Relaxed structures: amorphous SiO2/HfO2 with an oxide layer of 50% Gd and 50% Sn

Each slab has the added oxide between SiO2 below and HfO2 above. Learned potentials melted, quenched and relaxed it. DFT then relaxed only its middle, for up to 12 steps.

A slab (Gd4Hf24O110Si24Sn4), relaxed in r2SCAN:
166
Lattice="10.5 0 0 0 10.5 0 0 0 29" pbc="T T F"
O 5.556 5.339 5.127
O 2.915 6.08 5.154
O 4.749 7.971 5.248
O 3.831 10.454 5.167
O 6.627 9.704 5.27
O 1.243 9.675 5.401
Si 4.431 6.442 5.633
O 7.293 3.114 5.679
O 9.223 9.119 5.669
Si 5.069 9.499 5.706
O 1.045 4.351 5.788
O 0.517 7.113 5.786
Si 2.395 0.167 5.965
O 1.891 1.73 6.019
Si 1.555 5.878 6.043
O 9.864 2.401 6.091
Si 6.113 4.17 6.125
Si 0.204 8.68 6.178
Si 7.862 9.688 6.347
Si 0.844 2.901 6.524
O 4.822 3.277 6.598
Si 8.362 2.306 6.657
O 8.015 0.734 6.836
O 4.457 6.346 7.247
O 5.171 9.845 7.305
O 6.718 4.893 7.464
O 2.683 10.059 7.451
O 1.917 5.953 7.625
O 7.599 8.615 7.562
O 0.293 8.938 7.785
O 8.348 3.036 8.127
O 0.941 3.118 8.137
Si 4.509 2.993 8.177
Si 3.371 5.82 8.309
Si 4.021 10.445 8.287
O 3.85 1.557 8.376
Si 7.117 3.914 8.708
O 3.652 4.265 8.727
O 5.866 2.955 9.053
Si 7.758 8.419 9.21
Si 0.193 9.43 9.309
O 3.331 6.785 9.593
O 7.939 6.871 9.622
O 0.434 0.447 9.665
Si 0.904 3.302 9.717
O 9.175 9.013 9.763
O 4.146 10.042 9.83
O 1.044 4.915 10.016
O 7.613 4.494 10.093
O 6.418 8.849 10.09
O 9.888 3.026 10.243
O 1.475 8.742 10.207
O 1.994 2.54 10.603
O 8 0.865 10.734
Si 2.585 7.645 10.733
Si 8.009 5.859 10.88
Si 5.089 9.274 10.934
Si 8.983 2.042 11.114
Si 0.657 5.522 11.444
Gd 1.577 0.719 11.525
O 9.548 5.787 11.546
O 3.889 8.277 11.513
O 1.676 6.745 11.738
O 6.901 5.963 12.026
O 8.043 2.949 12.205
O 5.515 10.158 12.233
O 10.042 1.423 12.289
O 1.029 4.401 12.617
Gd 7.749 0.402 12.913
O 3.819 3.564 12.915
Gd 6.147 4.152 12.918
O 2.728 0.374 13.473
Si 2.398 3.954 13.505
Gd 9.632 3.359 13.694
O 7.951 9.016 13.91
Sn 4.543 0.006 14.109
O 6.046 1.391 14.303
O 1.54 2.814 14.436
O 2.584 5.307 14.405
O 7.965 4.558 14.456
O 8.724 1.738 14.731
O 5.302 5.329 14.753
O 5.536 9.091 15.081
Si 7.148 8.825 15.28
Si 3.811 5.319 15.454
Sn 1.921 1.39 15.818
O 3.719 0.483 15.997
Sn 7.23 1.612 15.987
Sn 6.996 5.383 15.951
O 7.329 7.339 15.959
O 0.44 0.175 16.203
O 3.69 3.937 16.312
O 7.734 10.117 16.272
O 3.665 6.576 16.425
O 6.525 3.45 16.57
O 0.969 2.407 17.509
O 8.715 1.804 17.647
O 8.465 5.223 17.565
O 5.967 1.426 17.71
Hf 9.657 10.252 17.66
Hf 4.769 3.312 17.825
O 5.711 5.455 17.784
O 0.484 8.515 17.798
O 3.241 8.87 17.821
O 0.487 5.263 17.865
O 8.585 8.554 17.929
O 5.761 8.83 17.928
O 3.449 1.778 17.973
Hf 4.502 7.244 18.046
Hf 9.8 3.544 18.125
Hf 4.405 10.472 18.12
Hf 9.721 6.944 18.229
O 3.097 3.817 19.204
Hf 1.815 8.823 19.241
Hf 7.246 1.681 19.349
Hf 1.933 1.845 19.279
Hf 7.072 5.23 19.336
O 2.962 6.903 19.319
Hf 7.152 8.743 19.348
O 0.488 0.158 19.383
Hf 1.825 5.274 19.385
O 8.275 10.493 19.419
O 8.317 3.52 19.52
O 2.975 0.043 19.621
O 8.256 6.85 19.629
O 5.789 3.466 19.672
O 5.732 0.068 19.812
O 0.49 3.469 19.791
O 0.452 7.013 19.836
O 5.73 7.004 19.798
O 1.605 1.768 21.415
O 6.855 1.768 21.413
O 1.606 5.268 21.417
O 6.856 5.27 21.415
O 1.609 8.763 21.42
O 6.856 8.766 21.416
O 4.328 1.776 21.609
O 9.578 1.767 21.607
O 4.327 5.279 21.611
O 9.579 5.271 21.611
O 4.328 8.774 21.61
O 9.58 8.768 21.61
Hf 0.194 0.019 21.898
Hf 5.443 0.024 21.897
Hf 0.193 3.519 21.898
Hf 5.443 3.527 21.897
Hf 0.197 7.02 21.902
Hf 5.446 7.025 21.899
Hf 2.858 1.774 22.999
Hf 8.106 1.767 22.998
Hf 2.858 5.275 23.003
Hf 8.108 5.269 23
Hf 2.86 8.772 23.004
Hf 8.109 8.768 23
O 1.562 0.024 23.373
O 4.004 0.026 23.422
O 6.811 0.022 23.372
O 9.253 0.018 23.422
O 1.562 3.525 23.373
O 4.004 3.526 23.423
O 6.812 3.523 23.371
O 9.253 3.517 23.421
O 1.566 7.019 23.378
O 4.01 7.027 23.43
O 6.816 7.02 23.373
O 9.258 7.02 23.428

A slab (Gd4Hf24O110Si24Sn4), relaxed in r2SCAN:
166
Lattice="10.5 0 0 0 10.5 0 0 0 29" pbc="T T F"
O 7.792 6.409 5.222
O 9.318 0.576 5.335
O 5.131 6.697 5.33
O 4.4 3.028 5.412
O 6.5 4.325 5.375
O 0.735 9.336 5.359
O 9.634 3.344 5.506
O 1.735 3.892 5.597
O 2.828 7.731 5.619
O 7.236 1.981 5.661
O 10.344 5.91 5.713
Si 6.416 5.857 5.797
Si 8.843 1.992 5.996
Si 5.953 2.95 5.977
O 9.013 8.357 5.975
Si 0.259 4.372 6.116
Si 9.833 9.723 6.072
Si 9.035 6.769 6.177
Si 2.049 9.017 6.217
Si 3.193 3.701 6.325
O 2.794 10.474 6.324
Si 3.943 6.858 6.432
O 3.531 5.275 6.806
O 3.059 2.506 7.447
O 6.294 5.914 7.426
O 9.304 1.963 7.565
O 5.747 2.725 7.566
Si 2.815 0.906 7.677
O 0.318 4.396 7.744
O 4.352 7.884 7.669
O 1.593 8.544 7.7
O 9.842 10.011 7.672
O 8.743 6.346 7.75
Si 10.226 0.905 8.399
O 1.346 0.961 8.368
Si 7.461 5.685 8.528
O 3.918 0.04 8.562
O 7.516 4.09 8.845
Si 4.177 8.946 8.913
Si 6.386 2.91 9.052
O 1.522 6.303 9.173
Si 1.494 7.949 9.22
Si 0.688 4.89 9.255
O 7.096 1.499 9.386
O 7.147 6.756 9.719
O 7.893 9.476 9.694
O 5.462 8.807 9.832
O 9.674 0.819 9.906
O 2.964 8.384 9.854
O 1.75 3.824 9.974
O 5.26 3.379 10.104
Si 8.061 0.51 10.231
O 9.907 5.119 10.216
Si 6.936 8.291 10.234
O 0.438 8.639 10.164
O 2.773 1.265 10.97
Gd 4.079 4.895 11.024
Si 1.923 2.669 11.203
Gd 1.095 10.261 11.47
O 0.53 2.076 11.688
O 7.845 0.742 11.78
O 8.627 3.434 11.816
Si 9.392 4.835 11.767
O 7.049 8.3 11.828
O 2.98 3.448 12.186
O 5.593 5.743 12.159
O 8.309 5.964 12.274
Gd 4.37 1.513 12.722
O 0.182 4.912 12.747
Sn 9.177 1.841 12.912
O 10.21 0.05 13.071
Si 6.879 5.953 13.052
O 5.356 9.765 13.175
Si 6.736 8.88 13.31
O 3.306 7.805 13.657
O 0.689 8.076 13.722
O 5.316 3.008 13.808
O 6.771 7.316 14.057
O 7.889 9.647 14.063
O 2.917 0.573 14.168
O 7.78 2.212 14.241
O 10.465 2.47 14.357
O 7.029 4.924 14.35
Sn 9.749 9.213 14.511
Hf 0.51 4.418 14.632
Si 1.974 7.532 14.582
Si 6.654 3.244 14.666
Sn 3.968 9.417 14.697
O 1.815 6.01 15.095
O 2.027 3.301 15.412
O 9.425 4.963 15.704
Hf 1.235 1.464 15.765
O 2.335 8.685 15.767
Hf 7.888 6.319 15.9
O 9.155 7.838 15.878
O 5.458 9.571 15.894
O 10.367 10.341 16.006
O 6.538 3.256 16.252
Gd 2.785 4.617 17.048
O 0.191 2.454 17.224
O 4.721 5.556 17.344
O 2.187 0.685 17.36
O 7.121 7.453 17.382
O 4.156 2.971 17.567
O 7.742 5.081 17.605
O 0.708 5.123 17.652
O 0.784 7.945 17.679
O 4.083 8.073 17.668
Hf 5.954 9.246 17.798
Hf 9.483 9.197 17.777
O 7.737 10.078 17.829
Hf 9.572 4.134 17.889
Hf 2.416 9.181 17.887
Hf 5.868 4.046 17.953
O 4.43 10.393 18.597
O 0.244 10.284 18.814
Hf 0.649 1.653 19.089
Sn 4.171 1.736 19.137
O 2.625 5.664 19.124
Hf 4.329 6.708 19.137
Hf 0.796 6.589 19.152
Hf 7.659 6.588 19.232
O 9.466 5.563 19.354
O 9.247 8.062 19.444
O 9.625 2.884 19.498
O 5.979 5.488 19.503
O 2.383 2.556 19.582
O 5.84 2.778 19.556
O 5.997 8.098 19.585
O 2.408 8.18 19.644
O 0.681 6.882 21.249
O 4.182 6.883 21.249
O 0.681 1.63 21.257
O 4.178 1.631 21.257
O 7.679 1.632 21.259
O 7.683 6.883 21.251
O 0.681 4.157 21.447
O 4.178 4.157 21.444
O 7.68 4.159 21.447
O 0.681 9.409 21.447
O 4.186 9.41 21.446
O 7.684 9.412 21.443
Hf 2.429 3.04 21.739
Hf 5.929 3.043 21.736
Hf 9.429 3.042 21.738
Hf 2.433 8.294 21.73
Hf 5.934 8.294 21.73
Hf 9.431 8.294 21.732
Hf 0.682 0.377 22.841
Hf 4.184 0.378 22.84
Hf 7.683 0.378 22.84
Hf 0.682 5.63 22.834
Hf 4.18 5.63 22.832
Hf 7.681 5.631 22.834
O 2.429 1.671 23.215
O 5.926 1.675 23.213
O 9.433 1.673 23.213
O 2.43 6.923 23.202
O 5.931 6.926 23.204
O 9.434 6.924 23.206
O 2.431 4.481 23.264
O 5.929 4.485 23.258
O 9.43 4.483 23.262
O 2.434 9.728 23.26
O 5.936 9.731 23.262
O 9.429 9.729 23.265

A slab (Gd4Hf24O110Si24Sn4), relaxed in r2SCAN:
166
Lattice="10.5 0 0 0 10.5 0 0 0 29" pbc="T T F"
O 3.676 7.601 5.058
O 3.082 10.198 5.192
O 2.661 4.949 5.348
O 5.307 5.463 5.273
O 2.122 2.226 5.354
O 0.123 4.007 5.55
O 5.762 9.239 5.565
Si 3.829 6.07 5.655
Si 4.127 9.036 5.737
O 0.396 0.261 5.782
O 7.866 4.524 5.807
O 7.292 7.121 5.798
Si 1.979 0.696 5.93
O 8.884 2.026 5.908
Si 1.704 3.715 5.911
O 8.358 9.813 5.862
Si 9.169 3.607 6.232
Si 6.698 5.622 6.154
Si 7.172 8.71 6.231
Si 9.377 0.523 6.36
O 3.804 6.419 7.238
O 4.008 9.13 7.354
O 2.336 0.606 7.525
O 1.901 3.538 7.514
O 6.119 5.39 7.706
O 9.402 3.874 7.817
O 7.287 8.563 7.864
O 9.405 0.626 7.987
O 8.967 6.445 8.101
Si 3.455 10.267 8.349
Si 4.685 5.792 8.429
Si 9.754 5.168 8.722
O 0.86 5.498 8.774
Si 8.414 7.812 8.775
O 4.608 0.813 8.872
Si 2.033 4.327 8.886
O 3.586 4.781 9.129
O 9.675 8.819 9.123
Si 9.931 10.442 9.331
O 0.82 0.743 9.62
O 4.91 6.903 9.595
O 2.921 9.545 9.747
O 1.701 3.261 10.023
O 7.631 7.141 10.056
O 6.809 0.136 10.27
Si 5.397 0.929 10.3
O 9.272 5.106 10.265
O 9.263 0.337 10.707
Si 1.155 1.913 10.718
O 5.571 2.48 10.753
Si 8.019 5.853 11.017
Sn 3.603 7.271 11.076
O 7.059 4.577 11.336
Si 3.036 10.206 11.291
O 4.608 0.034 11.424
Si 7.885 0.324 11.485
O 2.358 1.156 11.533
O 0.115 2.415 11.828
Si 6.568 3.092 11.934
O 7.627 1.804 12.113
O 2.522 9.029 12.284
O 8.38 6.695 12.367
O 8.039 9.486 12.405
O 4.981 7.328 12.462
Si 8.259 8.081 13.201
O 5.97 3.367 13.375
Sn 0.687 2.407 13.73
O 0.058 0.604 14.238
O 1.944 3.805 14.153
O 6.923 8.035 14.161
O 9.544 8.061 14.235
Sn 4.534 7.408 14.379
O 9.427 3.073 14.522
Gd 1.331 9.155 14.502
O 2.59 7.305 14.62
O 4.67 5.622 15.151
O 8.013 5.441 15.298
O 7.357 0.006 15.359
O 2.553 0.407 15.4
Gd 5.962 3.937 15.42
Si 6.764 9.032 15.523
Si 9.047 4.197 15.631
O 5.16 8.765 15.709
Gd 9.178 1.072 16.011
Gd 2.594 5.004 15.965
O 10.352 5.101 16.075
Sn 9.291 6.938 16.076
O 0.541 7.884 16.469
O 0.9 2.394 16.649
O 8.05 3.205 16.552
O 4.15 3.447 16.602
O 7.688 8.192 16.612
Si 1.853 1.011 16.717
O 0.657 10.398 17.039
O 2.774 1.346 18.059
O 3.033 6.611 18.067
O 9.209 6.948 18.207
O 9.296 1.732 18.367
O 5.991 1.817 18.399
O 6.013 4.313 18.442
Hf 0.563 8.5 18.425
O 2.308 4.107 18.456
O 5.942 7.009 18.517
Hf 4.298 3.014 18.563
O 9.402 4.271 18.647
O 2.476 9.215 18.648
O 5.905 9.519 18.555
O 9.284 9.497 18.594
Hf 0.539 3.076 18.707
Hf 7.651 3.031 18.811
Hf 4.254 8.154 18.824
Hf 7.583 8.256 18.829
O 0.759 6.868 19.747
Hf 2.464 5.639 19.863
Hf 2.486 0.316 19.975
Hf 9.402 0.43 20.023
Hf 5.912 0.463 19.978
O 0.777 1.607 20.015
Hf 5.949 5.642 19.999
Hf 9.485 5.752 19.982
O 4.133 1.571 20.139
O 7.665 1.6 20.281
O 4.194 4.329 20.31
O 7.732 6.838 20.28
O 4.135 6.859 20.339
O 0.629 9.644 20.423
O 7.617 4.315 20.469
O 0.682 4.405 20.461
O 4.194 9.56 20.476
O 7.629 9.585 20.486
O 2.404 0.233 22.128
O 5.904 0.236 22.122
O 9.395 0.235 22.124
O 2.406 5.485 22.132
O 5.908 5.487 22.134
O 9.397 5.486 22.136
O 2.408 2.956 22.321
O 5.905 2.959 22.326
O 9.403 2.959 22.324
O 2.407 8.206 22.324
O 5.91 8.205 22.327
O 9.406 8.205 22.324
Hf 0.657 4.072 22.613
Hf 4.157 4.072 22.615
Hf 7.654 4.075 22.618
Hf 0.656 9.32 22.609
Hf 4.159 9.319 22.608
Hf 7.656 9.321 22.608
Hf 2.406 1.483 23.711
Hf 5.905 1.481 23.711
Hf 9.402 1.485 23.71
Hf 2.407 6.735 23.716
Hf 5.908 6.734 23.72
Hf 9.406 6.736 23.72
O 0.649 0.188 24.081
O 4.158 0.185 24.081
O 7.651 0.188 24.082
O 0.657 2.629 24.133
O 4.154 2.628 24.14
O 7.654 2.63 24.14
O 0.657 5.438 24.087
O 4.157 5.438 24.09
O 7.654 5.439 24.098
O 0.657 7.881 24.138
O 4.157 7.88 24.138
O 7.659 7.883 24.142

A slab (Gd4Hf24O110Si24Sn4), relaxed in r2SCAN:
166
Lattice="10.5 0 0 0 10.5 0 0 0 29" pbc="T T F"
O 2.317 4.683 5.013
O 4.77 3.497 5.206
O 10.159 4.002 5.175
O 4.715 6.122 5.283
O 7.372 3.883 5.565
Si 3.841 4.795 5.605
O 1.594 2.268 5.786
Si 1.159 3.825 5.801
O 6.919 7.622 5.817
O 6.469 1.469 6.038
Si 6.066 3.047 6.089
Si 8.874 3.632 6.127
O 2.811 0.039 6.159
O 8.157 9.908 6.16
Si 5.41 7.195 6.293
O 8.982 2.022 6.42
O 4.389 8.449 6.361
O 9.612 7.793 6.573
Si 7.846 0.887 6.716
Si 8.081 8.376 6.701
Si 2.26 1.358 6.935
Si 3.17 9.232 7.052
O 3.602 4.779 7.204
O 1.856 8.238 7.219
O 1.033 4.197 7.388
O 8.996 4.578 7.449
O 3.384 2.216 7.748
O 5.712 3.369 7.661
Si 0.318 7.854 7.694
O 5.585 6.609 7.808
O 1.217 0.791 8.038
Si 4.162 3.597 8.147
O 7.768 0.681 8.301
Si 10.361 4.846 8.302
O 7.567 8.204 8.26
O 3.718 9.927 8.428
O 0.245 6.421 8.468
O 10.392 9.069 8.671
Si 6.546 7.134 9.015
Si 0.524 10.45 9.248
O 5.39 1.266 9.463
O 3.49 4.037 9.494
Si 7.002 1.435 9.588
O 7.149 5.756 9.649
Si 3.94 0.52 9.708
O 0.679 3.958 9.703
O 7.274 3.048 9.77
O 10.023 1.031 9.913
O 2.748 1.661 10.144
Si 2.192 3.327 10.203
O 5.807 7.927 10.229
O 1.336 9.801 10.509
Si 6.873 4.428 10.57
O 7.68 0.77 10.939
O 4.322 10.034 10.938
O 5.368 4.388 11.158
Si 9.248 1.051 11.341
Si 4.744 8.508 11.307
O 3.385 7.622 11.468
O 2.599 3.869 11.681
O 7.903 4.582 11.801
O 9.427 2.467 12.084
Si 0.907 9.674 12.083
Si 4.157 4.005 12.22
O 9.939 10.377 12.254
O 0.899 8.166 12.791
O 2.223 10.297 12.834
O 4.577 2.562 12.879
Si 8.657 3.653 12.883
O 5.163 8.542 12.933
Sn 2.925 8.235 13.316
O 4.128 5.148 13.362
O 1.58 2.263 13.621
O 9.515 4.643 13.83
O 7.638 2.916 13.931
Hf 3.065 1.099 14.299
O 5.139 0.678 14.487
Sn 5.774 2.608 14.635
Gd 0.428 6.203 14.558
O 2.683 6.905 14.861
Gd 5.876 9.245 14.949
O 3.163 9.502 14.941
Si 1.125 2.808 15.06
O 1.672 4.383 15.217
Hf 3.785 4.898 15.299
O 3.877 2.871 15.35
O 5.919 4.5 15.535
O 10.149 2.627 15.703
O 0.571 8.309 15.84
O 7.838 8.749 15.812
O 1.866 1.57 15.968
Gd 8.353 3.927 16.009
O 6.741 1.925 16.317
O 9.856 5.74 16.417
Hf 2.535 8.392 16.557
O 4.715 8.661 16.787
Sn 9.451 8.732 16.882
O 4.156 5.861 17.006
Gd 0.455 1.785 17.787
O 2.135 9.906 17.78
O 1.786 6.917 17.922
O 9.583 3.632 17.995
Sn 5.915 1.825 18.116
O 7.042 3.792 18.088
O 1.617 3.862 18.086
O 9.683 10.311 18.101
O 7.023 10.486 18.13
Hf 0.206 5.406 18.198
Hf 5.48 5.181 18.267
O 6.497 7.01 18.314
O 9.436 7.476 18.437
Hf 5.698 8.962 18.455
O 4.525 3.23 18.558
O 4.636 0.378 18.789
Hf 8.345 0.213 19.628
Hf 8.364 3.569 19.634
Hf 2.85 3.696 19.583
O 4.127 8.517 19.587
Hf 2.858 10.318 19.56
O 4.062 5.462 19.672
Hf 7.999 6.89 19.692
Hf 2.723 7.033 19.697
O 9.482 1.824 19.773
O 9.38 5.352 19.776
O 2.042 1.729 19.851
O 6.94 1.823 19.996
O 7.21 8.819 20.102
O 6.854 5.223 20.166
O 1.556 5.345 20.151
O 1.646 8.754 20.207
O 2.857 0.034 21.764
O 8.108 0.027 21.772
O 2.855 3.535 21.769
O 8.106 3.532 21.772
O 2.851 7.043 21.767
O 8.103 7.032 21.771
O 0.331 0.035 21.959
O 5.582 0.033 21.965
O 0.33 3.536 21.96
O 5.582 3.534 21.966
O 0.326 7.036 21.96
O 5.577 7.034 21.963
Hf 1.447 1.785 22.25
Hf 1.446 8.785 22.248
Hf 6.697 1.783 22.258
Hf 1.444 5.287 22.251
Hf 6.694 5.286 22.256
Hf 6.696 8.784 22.256
Hf 4.11 0.032 23.35
Hf 9.365 0.031 23.352
Hf 4.11 3.533 23.353
Hf 9.362 3.532 23.353
Hf 4.107 7.035 23.351
Hf 9.36 7.034 23.352
O 2.819 1.786 23.721
O 8.071 1.785 23.727
O 2.815 5.289 23.722
O 8.069 5.286 23.726
O 2.818 8.79 23.722
O 8.069 8.783 23.729
O 0.011 1.782 23.773
O 5.259 1.783 23.779
O 0.009 5.284 23.776
O 5.256 5.284 23.779
O 0.011 8.784 23.775
O 5.258 8.782 23.778

A slab (Gd4Hf24O110Si24Sn4), relaxed in r2SCAN:
166
Lattice="10.5 0 0 0 10.5 0 0 0 29" pbc="T T F"
O 1.498 8.148 5.023
O 9.318 9.075 5.125
O 4.139 8.991 5.152
O 3.448 6.298 5.443
O 6.758 9.815 5.392
Si 2.994 7.885 5.626
Si 0.307 8.926 5.814
O 0.81 10.486 5.917
Si 5.265 9.789 6.078
Si 8.231 9.89 6.051
O 5.073 0.924 6.253
O 8.931 0.849 6.442
O 4.364 3.748 6.483
O 0.397 2.699 6.695
Si 3.603 5.219 6.703
Si 0.012 1.104 6.805
Si 4.455 2.186 7.09
O 2.082 4.79 7.134
O 2.825 8.132 7.233
O 10.45 8.149 7.232
O 2.952 1.601 7.288
O 5.263 8.869 7.456
O 8.076 9.159 7.484
Si 1.056 3.74 7.804
O 4.382 6.175 7.811
O 8.307 6.559 7.903
Si 4.171 7.804 8.092
Si 9.045 8.014 8.062
O 0.596 0.721 8.303
O 5.297 2.321 8.489
Si 2.056 1.378 8.621
O 6.665 4.502 8.604
O 10.365 4.466 8.61
O 1.809 2.931 9.027
Si 7.569 5.751 9.121
Si 5.993 3.333 9.504
O 9.363 8.32 9.631
O 2.802 0.46 9.682
O 4.018 8.048 9.666
O 6.556 6.681 10.007
O 5.407 0.196 10.181
Si 10.164 4.706 10.227
O 8.684 5.356 10.226
O 6.943 2.32 10.331
O 8.129 0.025 10.416
O 4.941 4.016 10.504
Si 3.931 0.467 10.823
Si 6.785 0.795 10.847
O 0.762 5.695 10.918
Si 8.855 9.161 10.917
O 10.166 3.389 11.14
Si 3.857 8.102 11.26
O 3.883 1.856 11.626
Si 6.763 6.996 11.589
O 7.695 8.319 11.672
O 3.599 9.639 11.741
Si 4.185 3.462 11.841
O 2.833 7.004 11.759
O 2.784 4.279 11.854
Si 1.96 5.657 12.026
O 5.316 7.824 12.045
O 9.948 9.448 12.052
O 6.414 0.445 12.445
O 8.085 2.477 12.543
Si 9.637 2.734 12.53
O 7.119 5.874 12.62
O 0.007 1.387 12.695
O 5.053 3.69 13.15
Si 10.2 10.44 13.342
Sn 5.938 9.339 13.509
O 1.565 5.732 13.591
O 9.89 3.654 13.873
O 1.076 9.972 14.04
Gd 6.714 2.178 14.152
O 7.257 8.14 14.322
O 8.973 0.008 14.44
O 4.276 9.203 14.657
Gd 7.33 5.836 14.787
O 4.579 1.952 14.886
Sn 0.724 4.568 14.929
O 5.081 6.209 14.986
O 6.432 0.073 15.217
Gd 4.36 4.109 15.338
O 6.595 3.885 15.493
O 9.87 5.86 15.503
Hf 7.971 9.285 15.846
Sn 4.355 0.348 15.927
O 2.151 3.679 15.892
O 9.996 8.567 15.861
Sn 1.223 9.731 15.96
Hf 4.327 7.593 16.116
O 2.326 8.083 16.131
O 2.43 0.797 16.34
Si 9.856 7.093 16.576
O 8.221 7.173 16.715
O 6.068 8.272 16.742
O 3.635 6.343 17.544
O 4.919 0.966 17.7
O 0.453 6.882 17.732
O 4.216 3.631 17.763
O 0.337 3.953 17.772
O 0.381 1.494 17.942
Hf 2.048 2.696 17.869
O 3.886 9.14 17.888
O 0.899 9.454 17.94
O 7.993 9.57 17.863
O 7.7 1.548 17.977
O 7.583 3.97 18.057
Hf 2.287 7.953 18.332
Hf 5.966 2.594 18.381
Hf 9.298 2.736 18.432
Hf 6.997 7.875 18.489
O 5.825 6.324 19.111
O 8.497 6.72 19.24
O 2.574 1.213 19.252
Hf 3.987 5.222 19.262
Gd 0.489 5.452 19.448
Hf 4.18 10.487 19.429
Hf 0.587 0.107 19.537
Hf 7.772 0.182 19.578
O 2.326 3.923 19.6
Hf 7.454 5.138 19.63
O 2.471 6.527 19.738
O 5.902 1.246 19.878
O 9.401 1.397 19.924
O 6.113 9.145 19.863
O 5.721 3.924 19.978
O 9.269 4.04 20.022
O 2.368 9.247 20.012
O 9.432 9.388 20.055
O 0.627 5.14 21.645
O 4.126 5.136 21.648
O 7.608 5.139 21.649
O 0.625 10.391 21.65
O 4.11 10.384 21.644
O 7.63 10.386 21.649
O 0.62 2.617 21.847
O 4.119 2.607 21.831
O 7.615 2.613 21.837
O 0.625 7.863 21.837
O 4.123 7.859 21.839
O 7.627 7.863 21.847
Hf 2.373 3.73 22.128
Hf 5.865 3.733 22.132
Hf 9.367 3.728 22.13
Hf 2.374 8.981 22.13
Hf 5.873 8.974 22.128
Hf 9.377 8.982 22.136
Hf 0.621 1.145 23.233
Hf 4.117 1.143 23.225
Hf 7.618 1.146 23.228
Hf 0.625 6.397 23.227
Hf 4.122 6.393 23.232
Hf 7.621 6.392 23.233
O 2.374 5.103 23.599
O 5.867 5.101 23.61
O 9.37 5.103 23.596
O 2.369 10.352 23.605
O 5.868 10.352 23.592
O 9.375 10.354 23.607
O 2.374 2.295 23.656
O 5.865 2.293 23.656
O 9.363 2.294 23.655
O 2.372 7.545 23.657
O 5.872 7.543 23.659
O 9.377 7.543 23.659
